Crystal record: Cs4RhO4 (C2/m)

This crystal was derived from Cs4PtO4 (C2/m; itself a constructed crystal) by replacing Pt by Rh.

The geometry is from r2SCAN (VASP, 520 eV cutoff) under symmetry constraints. Single-point runs followed with the hybrid HSE06 (VASP). Values from PBEsol (VASP) and the machine-learned potential MACE-MPA-0 follow a separate relaxation.

Computing times, on virtual CPUs of a shared Intel Xeon server
Method | k-points | One run
r2SCAN (VASP) | 6×6×5 | not given
r2SCAN (GPAW) | 6×6×5 | 13 min on 8 CPUs
PBEsol (VASP) | 6×6×5 | not given
HSE06 (VASP) | 3×3×3 | not given
MACE-MPA-0 | n/a | under 1 s on 1 CPU
One run is the wall time to compute the 9-atom cell from scratch, at fixed geometry with those k-points, plus any analysis of its bands, orbitals and charges, which differs between methods.

The spins were started parallel, and another order may lie lower.

{"space_group": "C2/m (No. 12)", "abc_angstrom": [10.383, 6.734, 6.684], "angles": [90, 108.28, 90], "sites": [["O", "8j", 0.1059, 0.2012, 0.1816], ["Cs", "4i", 0.1893, 0, 0.5881], ["Cs", "4i", 0.3835, 0, 0.1561], ["Rh", "2a", 0, 0, 0]]}

Rh has 4 O at 1.92 Å.

Property | r2SCAN | HSE06 | PBEsol | MACE-MPA-0
Band gap (eV) | 1.02 | 2.40 | 0.31 | n/a
Formation energy (eV/atom) | −1.311 | n/a | −1.195 | −1.194
Spin moment per atom (μB) | 0.33 | 0.33 | 0.33 | n/a
Volume per atom (Å³) | 24.65 | n/a | 23.75 | 25.91
Bulk modulus (GPa) | n/a | n/a | n/a | 18

In r2SCAN the valence edge is mainly O p and Rh d; the conduction edge is mainly Rh d and O p.

At 0 K, MACE-MPA-0 finds no imaginary vibration in a supercell of 72 atoms.